Relaxed structures from a DFT study of a vacancy of N in GaN (P63mc)

They can include metastable forms and reference structures, such as a clean host or a free molecule. Learned potentials proposed many of the starting structures, and made any amorphous part.

A periodic cell (Ga78N77, charge +1), relaxed in HSE06:
155
Lattice="11.1438 -2.7574 5.1846 -1.592 -8.2721 10.3692 6.3679 -5.5148 -10.3692" pbc="T T T"
N 7.958 -6.433 -8.412
Ga 6.363 -7.35 -7.781
N 6.366 -7.351 -5.824
N 9.552 -7.356 -5.807
N 12.738 -7.351 -5.825
N 4.777 -4.594 -5.824
Ga 6.361 -9.184 -5.19
Ga 4.772 -6.43 -5.187
Ga 7.951 -6.43 -5.19
Ga 11.154 -6.43 -5.191
N 6.39 -9.187 -3.234
N 12.714 -9.187 -3.234
N 15.911 -9.19 -3.232
N 7.966 -6.452 -3.234
N 11.138 -6.453 -3.234
N 4.778 -6.435 -3.232
N 3.185 -3.676 -3.23
N 6.37 -3.682 -3.231
Ga 4.777 -10.113 -2.591
Ga 7.949 -10.117 -2.585
Ga 11.156 -10.118 -2.586
Ga 14.327 -10.113 -2.592
Ga 15.92 -7.351 -2.594
Ga 6.363 -7.349 -2.587
Ga 9.552 -7.336 -2.585
Ga 12.742 -7.349 -2.588
Ga 4.776 -4.595 -2.591
Ga 7.962 -4.592 -2.59
N 7.972 -10.103 -0.65
N 11.134 -10.104 -0.651
N 9.553 -7.364 -0.65
N 6.372 -12.864 -0.64
N 4.782 -10.108 -0.641
N 14.324 -10.108 -0.641
N 3.184 -7.351 -0.638
N 6.368 -7.351 -0.638
N 12.737 -7.352 -0.639
N 4.777 -4.595 -0.636
N 7.963 -4.599 -0.639
N 11.144 -4.598 -0.64
N 3.185 -1.837 -0.635
Ga 7.964 -11.954 0
Ga 11.143 -11.954 0
Ga 4.777 -11.948 0
Ga 14.328 -11.947 -0.001
Ga 3.185 -9.19 -0.002
Ga 6.365 -9.186 0
Ga 9.553 -9.19 0.015
Ga 12.739 -9.185 0.001
Ga 4.773 -6.432 0.001
Ga 7.955 -6.432 0.001
Ga 11.151 -6.432 0.001
Ga 14.331 -6.432 0.001
Ga 3.184 -3.676 -0.003
Ga 6.369 -3.677 -0.001
Ga 1.593 -0.918 -0.001
N 9.552 -14.705 1.958
N 4.776 -11.949 1.953
N 7.962 -11.945 1.951
N 11.147 -11.945 1.951
N 14.337 -11.947 1.953
N 3.184 -9.192 1.952
N 6.371 -9.192 1.951
N 9.553 -9.19 1.957
N 12.735 -9.192 1.951
N 1.591 -6.435 1.958
N 4.777 -6.434 1.958
N 7.964 -6.435 1.952
N 11.144 -6.433 1.952
N 3.183 -3.677 1.961
N 6.369 -3.677 1.957
N 9.554 -3.675 1.954
Ga 6.368 -12.864 2.59
Ga 9.554 -12.864 2.59
Ga 12.74 -12.866 2.59
Ga 4.777 -10.111 2.59
Ga 7.96 -10.109 2.596
Ga 11.146 -10.11 2.597
Ga 14.328 -10.109 2.593
Ga 3.184 -7.356 2.59
Ga 6.371 -7.354 2.591
Ga 9.554 -7.351 2.597
Ga 12.737 -7.352 2.593
Ga 1.589 -4.597 2.581
Ga 4.779 -4.596 2.581
Ga 7.964 -4.595 2.59
Ga 11.146 -4.593 2.592
Ga 3.183 -1.835 2.581
Ga 6.372 -1.836 2.589
N 14.331 -15.623 4.544
N 6.371 -12.869 4.546
N 9.552 -12.869 4.546
N 12.738 -12.866 4.544
N 1.593 -10.11 4.545
N 4.778 -10.11 4.545
N 7.961 -10.11 4.547
N 11.144 -10.11 4.548
N 3.185 -7.354 4.546
N 6.368 -7.351 4.547
N 9.552 -7.351 4.549
N 12.736 -7.353 4.548
N 7.958 -4.595 4.546
N 11.145 -4.594 4.547
N 1.595 -4.593 4.562
N 4.773 -4.593 4.562
Ga 3.184 -3.676 5.119
Ga 12.741 -14.703 5.181
Ga 4.776 -11.948 5.182
Ga 7.961 -11.948 5.183
Ga 11.146 -11.949 5.183
Ga 3.185 -9.196 5.183
Ga 6.368 -9.192 5.183
Ga 9.552 -9.191 5.185
Ga 12.736 -9.191 5.185
Ga 1.594 -6.444 5.179
Ga 4.775 -6.443 5.179
Ga 7.961 -6.433 5.183
Ga 11.144 -6.433 5.184
Ga 6.376 -3.67 5.178
Ga 9.553 -3.674 5.181
N 12.733 -14.707 7.136
N 7.96 -11.952 7.138
N 11.141 -11.955 7.138
N 3.185 -9.19 7.138
N 6.365 -9.187 7.138
N 9.55 -9.192 7.14
N 1.605 -6.418 7.136
N 4.764 -6.419 7.136
N 7.956 -6.432 7.138
N 11.143 -6.434 7.143
Ga 9.549 -12.865 7.778
Ga 12.737 -12.868 7.776
Ga 1.593 -10.111 7.778
Ga 4.776 -10.113 7.777
Ga 7.958 -10.109 7.776
Ga 11.141 -10.114 7.775
Ga -0.003 -7.351 7.778
Ga 3.185 -7.36 7.781
Ga 6.371 -7.353 7.778
Ga 9.55 -7.354 7.775
N 4.778 -10.111 9.732
N 7.961 -10.11 9.73
N 11.145 -10.109 9.731
N 3.186 -7.354 9.731
N 9.554 -7.351 9.731
N 6.367 -7.349 9.729
Ga 7.961 -11.947 10.37
Ga 11.146 -11.95 10.368
Ga 3.186 -9.195 10.37
Ga 6.369 -9.191 10.368
Ga 9.552 -9.191 10.367
N 11.149 -11.943 12.323
N 6.37 -9.189 12.321
N 9.557 -9.188 12.321
Ga 7.962 -10.109 12.96
